Relaxed surfaces of RuLiZn6Mo16O56 (P1)

Miller indices refer to the conventional cell with roughly a = 10.6 Å, b = 10.3 Å, c = 15.5 Å, alpha = 87.3°, beta = 84.8°, gamma = 59.0°. A slab's termination, or an adsorbate's site, needn't be the most stable one. Unless it was free, the lattice is the bulk crystal's, which may come from another functional.

A (010) slab (2 Li, 32 Mo, 112 O, 2 Ru and 12 Zn atoms, net moment 6 μB), relaxed in r2SCAN with the first 84 atoms held:
160
Lattice="10.6267 0 0 1.4334 15.4583 0 0 0 32.2976" pbc="T T F"
O 1.626 3.158 11.735
O 2.413 10.912 11.701
O 3.207 1.021 11.819
O 8.604 1.072 11.776
O 6.946 3.168 11.756
O 3.928 8.762 11.831
O 9.328 8.799 11.798
O 7.555 10.836 11.809
Mo 3.035 10.338 13.238
Mo 2.298 2.633 13.255
Mo 7.611 2.645 13.28
Mo 8.288 10.359 13.308
O 3.957 3.14 13.459
O 9.272 3.148 13.498
O 4.641 10.838 13.53
O 10.025 10.874 13.452
O 9.39 13.553 13.538
O 3.452 5.897 13.613
O 8.751 5.878 13.604
O 4.118 13.66 13.666
O 7.168 0.954 14.017
O 7.844 8.678 14.035
Ru 11.011 12.453 13.97
O 1.815 0.965 14.071
O 2.53 8.689 14.08
O 0.728 6.366 14.222
O 1.353 14.109 14.22
Zn 4.955 4.669 14.274
Zn 10.294 4.681 14.26
O 6.044 6.349 14.253
O 2.055 11.42 14.281
Li 5.671 12.434 14.324
O 6.744 14.181 14.324
O 1.399 3.638 14.361
O 6.695 3.632 14.39
O 7.491 11.358 14.432
Mo 2.367 6.901 14.532
Mo 7.682 6.885 14.53
Mo 8.379 14.64 14.531
Mo 3.057 14.651 14.551
O 4.38 4.558 16.14
O 9.737 4.574 16.137
O 10.45 12.313 16.074
O 2.743 6.672 16.208
O 8.085 6.678 16.2
O 5.079 12.335 16.163
O 3.404 14.443 16.224
O 8.829 14.439 16.19
Mo 9.798 12.8 17.616
Mo 3.75 5.083 17.68
Mo 9.082 5.064 17.674
Mo 4.489 12.797 17.704
O 8.139 12.286 17.813
O 2.094 4.585 17.922
O 7.419 4.567 17.876
O 2.819 12.308 17.944
O 2.605 1.839 17.978
O 7.958 1.818 18.005
O 8.675 9.539 18.002
O 3.321 9.57 18.011
O 9.545 6.745 18.437
O 4.227 6.773 18.416
O 4.973 14.513 18.4
O 10.274 14.475 18.416
O 5.338 1.372 18.551
Zn 6.415 3.034 18.649
O 6.056 9.084 18.567
Zn 7.139 10.771 18.642
O 10.652 1.326 18.68
Zn 1.095 3.02 18.679
O 11.365 9.051 18.678
Zn 1.803 10.768 18.674
O 10.7 11.781 18.713
O 4.679 4.091 18.773
O 9.986 4.055 18.77
O 5.422 11.804 18.806
Mo 3.705 0.832 18.875
Mo 9.007 0.787 18.928
Mo 9.723 8.522 18.936
Mo 4.422 8.556 18.897
O 7.79 10.876 20.485
O 3.354 1.036 20.56
O 8.584 0.985 20.603
O 4.078 8.764 20.582
O 4.175 4.972 7.346
O 4.864 12.73 7.315
O 9.436 4.961 7.367
O 10.146 12.574 7.441
Mo 4.375 12.818 8.924
Mo 3.686 5.078 8.954
Mo 8.985 5.109 8.983
O 2.672 12.382 9.037
Mo 9.709 12.808 9.05
O 1.983 4.657 9.076
O 2.619 1.927 9.224
O 7.897 1.947 9.196
O 7.286 4.687 9.153
O 3.328 9.638 9.222
O 8.608 9.7 9.231
O 8.004 12.428 9.254
O 3.999 6.831 9.608
O 9.314 6.883 9.577
O 4.694 14.564 9.588
O 10.063 14.597 9.562
O 10.617 1.323 9.789
Zn 1.051 3.067 9.831
O 11.326 9.058 9.794
Zn 1.768 10.798 9.838
O 5.296 1.267 9.904
Zn 6.359 3.05 9.862
O 4.637 3.97 9.937
O 6.008 8.996 9.901
Zn 7.047 10.781 9.872
O 5.327 11.699 9.89
O 9.96 4.02 9.966
Mo 3.62 0.841 10.138
Mo 8.952 0.887 10.086
Mo 4.335 8.57 10.144
Mo 9.663 8.623 10.105
O 10.677 11.753 10.078
O 6.866 3.014 20.576
O 1.615 3.101 20.57
O 9.298 8.729 20.622
O 2.319 10.812 20.588
O 1.112 6.001 21.95
O 6.49 5.978 21.965
Mo 8.36 10.221 21.997
Mo 7.624 2.518 22.066
Mo 2.309 2.564 22.069
Mo 2.966 10.298 22.114
O 1.527 13.982 22.059
O 9.254 3.164 22.198
O 3.957 3.147 22.264
O 9.933 10.792 22.349
O 4.334 13.506 22.325
O 4.684 10.806 22.38
Zn 5.182 4.643 22.58
Zn 10.465 4.646 22.617
O 1.842 0.863 22.729
O 2.46 8.593 22.721
O 7.84 8.558 22.76
Ru 5.79 12.359 22.813
Li 11.075 12.419 22.787
O 7.253 0.834 22.854
Mo 2.924 14.487 22.928
O 3.809 5.921 23.023
Mo 7.579 6.745 23.138
Mo 2.256 6.757 23.074
O 7.318 11.22 23.106
O 1.37 3.527 23.197
O 6.69 3.493 23.189
O 9.125 5.889 23.186
O 2.104 11.298 23.199
O 6.823 13.915 23.288
O 9.684 13.573 23.459
Mo 8.409 14.68 23.771
O 1.618 6.588 24.623
O 2.65 14.175 24.559
O 6.855 6.618 24.653
O 8.388 14.989 25.425

A (010) slab (2 Li, 32 Mo, 112 O, 2 Ru and 12 Zn atoms, net moment 6 μB), relaxed in r2SCAN with the first 88 atoms held:
160
Lattice="10.6267 0 0 1.4334 15.4583 0 0 0 32.2779" pbc="T T F"
O 4.38 4.558 11.73
O 9.737 4.574 11.727
O 10.45 12.313 11.663
O 2.743 6.672 11.797
O 8.085 6.678 11.789
O 5.079 12.335 11.753
O 3.404 14.443 11.813
O 8.829 14.439 11.779
Mo 9.798 12.8 13.205
Mo 3.75 5.083 13.269
Mo 9.082 5.064 13.264
Mo 4.489 12.797 13.293
O 8.139 12.286 13.403
O 2.094 4.585 13.512
O 7.419 4.567 13.466
O 2.819 12.308 13.533
O 2.605 1.839 13.567
O 7.958 1.818 13.594
O 8.675 9.539 13.592
O 3.321 9.57 13.6
O 9.545 6.745 14.026
O 4.227 6.773 14.006
O 4.973 14.513 13.989
O 10.274 14.475 14.005
O 5.338 1.372 14.14
Zn 6.415 3.034 14.238
O 6.056 9.084 14.156
Zn 7.139 10.771 14.231
O 10.652 1.326 14.269
Zn 1.095 3.02 14.268
O 11.365 9.051 14.267
Zn 1.803 10.768 14.263
O 10.7 11.781 14.302
O 4.679 4.091 14.362
O 9.986 4.055 14.359
O 5.422 11.804 14.395
Mo 3.705 0.832 14.464
Mo 9.007 0.787 14.517
Mo 9.723 8.522 14.525
Mo 4.422 8.556 14.486
O 3.354 1.036 16.149
O 1.696 3.132 16.129
O 7.002 3.122 16.108
O 7.79 10.876 16.074
O 8.584 0.985 16.192
O 9.304 8.727 16.204
O 4.078 8.764 16.171
O 2.304 10.8 16.182
Mo 7.674 2.597 17.628
Mo 8.411 10.302 17.611
Mo 2.361 2.61 17.653
Mo 3.037 10.323 17.681
O 9.333 3.105 17.832
O 4.774 10.838 17.825
O 4.021 3.112 17.87
O 10.017 10.802 17.903
O 4.14 13.517 17.911
O 3.5 5.842 17.977
O 8.828 5.861 17.986
O 9.494 13.625 18.039
Ru 5.761 12.417 18.343
O 1.918 0.918 18.39
O 7.191 0.929 18.444
O 2.594 8.642 18.408
O 7.906 8.654 18.453
Zn 5.043 4.645 18.633
Zn 10.331 4.633 18.647
O 0.794 6.314 18.626
O 6.105 6.33 18.595
O 6.73 14.074 18.593
O 6.775 3.602 18.734
O 7.431 11.384 18.654
Li 11.047 12.398 18.697
O 1.494 14.145 18.697
O 1.444 3.596 18.763
O 2.24 11.323 18.805
Mo 2.432 6.85 18.903
Mo 7.743 6.865 18.905
Mo 3.128 14.604 18.904
Mo 8.433 14.615 18.924
O 5.199 12.277 20.447
O 4.487 4.538 20.51
O 9.756 4.523 20.513
O 10.455 12.299 20.536
O 2.834 6.642 20.573
O 8.119 6.637 20.581
O 3.579 14.403 20.563
O 8.78 14.407 20.597
O 1.869 2.755 7.332
O 7.166 2.77 7.315
O 2.731 10.459 7.328
O 7.699 10.629 7.479
Mo 2.334 2.645 8.947
Mo 7.649 2.676 8.926
Mo 3.108 10.361 8.97
Mo 8.297 10.44 9.039
O 4.032 3.07 9.094
O 9.348 3.117 9.053
O 10.082 10.874 9.065
O 9.345 13.518 9.124
O 3.414 5.815 9.2
O 8.711 5.849 9.188
O 4.771 10.734 9.197
O 4.103 13.553 9.278
Ru 11.016 12.487 9.542
O 1.997 0.883 9.588
O 7.369 0.923 9.578
O 2.701 8.622 9.612
O 8.032 8.67 9.617
Zn 4.955 4.694 9.834
Zn 10.273 4.707 9.812
O 0.703 6.451 9.827
O 1.35 14.167 9.793
O 1.37 3.754 9.913
O 6.682 3.778 9.902
O 6.018 6.474 9.859
O 2.078 11.517 9.898
Li 5.683 12.42 9.899
O 6.725 14.316 9.915
Mo 2.375 6.871 10.114
Mo 7.689 6.901 10.118
O 7.434 11.496 10.074
Mo 3.081 14.611 10.127
Mo 8.39 14.65 10.115
O 4.991 1.614 21.916
O 10.334 1.625 21.885
Mo 3.815 5.075 22.031
Mo 9.122 5.074 22.036
O 11.337 9.196 21.995
O 8.48 9.491 21.982
Mo 4.581 12.811 21.982
Mo 9.934 12.776 22.097
O 2.174 4.477 22.21
O 2.955 12.184 22.211
O 7.473 4.503 22.256
O 8.281 12.254 22.427
Zn 0.975 2.965 22.576
Zn 6.283 2.961 22.56
O 9.638 6.772 22.682
Mo 9.829 8.642 22.745
Zn 1.83 10.652 22.707
Zn 7.102 10.688 22.673
O 5.053 14.501 22.712
O 10.442 14.502 22.694
O 4.22 6.765 22.782
Mo 9.215 0.869 23.036
O 7.659 1.708 23.014
Mo 3.878 0.858 23.074
O 2.336 1.722 23.091
O 4.757 4.096 23.14
O 10.073 4.099 23.142
O 5.553 11.835 23.066
O 6.023 9.122 23.177
O 10.919 11.777 23.157
O 3.17 9.5 23.449
Mo 4.511 8.379 23.704
O 9.854 9.081 24.372
O 4.578 1 24.6
O 9.889 1.047 24.57
O 4.622 8.051 25.35

A (10-1) slab (2 Li, 32 Mo, 112 O, 2 Ru and 12 Zn atoms, net moment 6 μB), relaxed in r2SCAN with the first 79 atoms held:
160
Lattice="10.2986 0 0 4.0564 18.5861 0 0 0 30.5468" pbc="T T F"
O 5.56 9.216 11.247
O 6.403 12.899 11.218
O 12.682 18.528 11.288
O 6.97 2.565 11.403
O 10.81 6.815 11.629
O 7.578 16.19 11.637
O 3.157 8.214 11.925
O 10.298 17.448 11.968
Mo 8.316 3.183 12.302
Mo 5.149 12.42 12.315
O 1.098 0.241 12.594
Mo 2.761 0.721 12.723
O 8.265 9.423 12.67
Mo 9.915 9.977 12.773
O 2.41 5.393 12.938
O 9.51 14.696 12.869
O 3.155 2.54 13.022
O 10.364 11.829 12.998
Zn 1.864 7.315 13.087
Zn 6.364 9.239 13.118
Zn 13.555 18.542 13.094
Ru 8.796 16.463 13.208
O 8.952 1.891 13.287
O 6.224 7.265 13.319
O 5.724 11.105 13.316
O 12.288 14.021 13.264
O 13.457 16.569 13.28
O 7.804 4.605 13.376
O 5.134 4.711 13.355
O 4.665 13.843 13.389
O 10.952 8.827 13.58
Mo 10.679 13.533 13.633
O 7.845 18.097 13.608
Mo 3.499 4.251 13.683
Mo 6.918 6.005 14.311
Mo 3.824 15.302 14.299
O 2.875 7.388 14.844
O 9.937 16.621 14.828
O 9.17 10.478 14.937
O 2.021 1.094 14.984
O 8.328 6.732 15.033
O 5.254 16.003 15.03
O 9.73 0.045 15.123
O 6.624 9.335 15.167
O 10.482 13.602 15.32
O 3.271 4.319 15.402
O 13.118 14.966 15.645
O 5.951 5.664 15.718
Mo 0.765 0.622 16.078
Mo 7.963 9.962 16.078
O 11.06 6.901 16.429
Mo 2.41 7.458 16.525
O 7.926 16.135 16.49
O 12.413 12.114 16.608
Mo 9.563 16.759 16.578
O 5.155 2.856 16.71
O 5.967 0.027 16.764
O 2.814 9.288 16.825
Li 11.858 14.077 16.814
Zn 4.64 4.773 16.873
Zn 9.16 6.746 16.877
Zn 6.015 16.003 16.891
O 9.031 4.753 17.049
O 10.558 2.061 17.136
O 7.9 2.216 17.103
O 8.608 8.664 17.056
O 4.793 11.445 17.13
O 5.825 14.03 17.123
O 5.391 17.899 17.089
O 7.445 11.369 17.164
O 3.461 6.315 17.329
O 10.649 15.667 17.313
Mo 6.273 1.723 17.442
Mo 3.142 11.016 17.424
Mo 9.687 3.484 18.054
Mo 6.521 12.76 18.102
O 5.634 4.85 18.635
O 12.904 14.141 18.653
O 8.835 17.246 18.697
O 10.705 3.272 7.178
O 7.543 12.462 7.228
O 7.026 6.195 7.962
O 3.879 15.466 7.95
O 8.552 2.728 8.762
Mo 10.25 3.24 8.798
O 5.373 12.082 8.772
Mo 7.071 12.505 8.835
O 5.726 3.934 9.103
O 12.843 13.234 9.111
O 10.62 5.116 9.24
O 9.592 7.955 9.236
O 7.477 14.326 9.232
O 6.62 17.207 9.152
Zn 6.79 2.369 9.43
Mo 6.241 5.639 9.354
O 3.546 9.734 9.433
Zn 3.575 11.673 9.443
Mo 13.406 14.934 9.358
O 6.603 0.421 9.495
Li 2.075 0.482 9.498
O 0.98 2.019 9.509
O 2.1 7.363 9.478
O 9.316 16.556 9.5
Zn 9.066 9.662 9.647
O 8.06 11.182 9.585
O 4.836 6.916 9.772
O 12.031 16.212 9.808
Mo 10.829 6.807 9.887
Mo 7.711 16.07 9.851
Mo 4.155 8.474 10.516
O 7.398 5.654 10.619
O 4.292 14.916 10.597
Mo 11.298 17.753 10.561
O 3.292 0.613 11.107
O 10.406 9.921 11.096
O 9.566 3.604 11.205
O 3.78 11.824 11.411
O 5.775 8.8 18.433
O 11.121 4.214 18.745
O 1.79 7.787 18.786
O 7.991 13.43 18.801
O 6.3 16.081 18.949
O 9.46 6.951 18.993
O 2.759 11.137 19.145
O 6.074 1.763 19.176
O 8.712 3.171 19.474
O 5.559 12.382 19.558
Mo 10.839 7.451 19.919
Mo 7.658 16.685 19.862
Mo 5.977 8.736 20.114
Mo 12.736 14.694 20.246
Mo 5.37 5.131 20.322
Zn 9.256 13.727 20.297
O 7.564 9.22 20.449
Zn 1.761 4.338 20.502
O 13.189 16.479 20.48
Zn 7.273 2.355 20.608
O 3.691 4.822 20.642
O 5.729 6.923 20.706
O 11.054 14.511 20.657
Ru 4.034 11.701 20.78
O 10.002 11.99 20.769
O 8.334 15.346 20.817
O 11.349 6.1 20.932
O 10.626 9.029 20.915
O 4.827 9.948 20.871
O 7.14 18.06 20.904
O 1.693 2.593 21.121
O 8.073 0.751 21.215
O 6.42 4.02 21.19
O 3.463 13.543 21.178
O 0.578 0.131 21.351
Mo 10.918 10.75 21.646
Mo 13.348 18.08 21.568
O 4.29 1.819 21.678
Mo 2.693 1.231 21.783
O 12.66 11.109 21.796
O 10.321 10.707 23.213
O 13.188 17.608 23.176
O 2.387 1.045 23.432
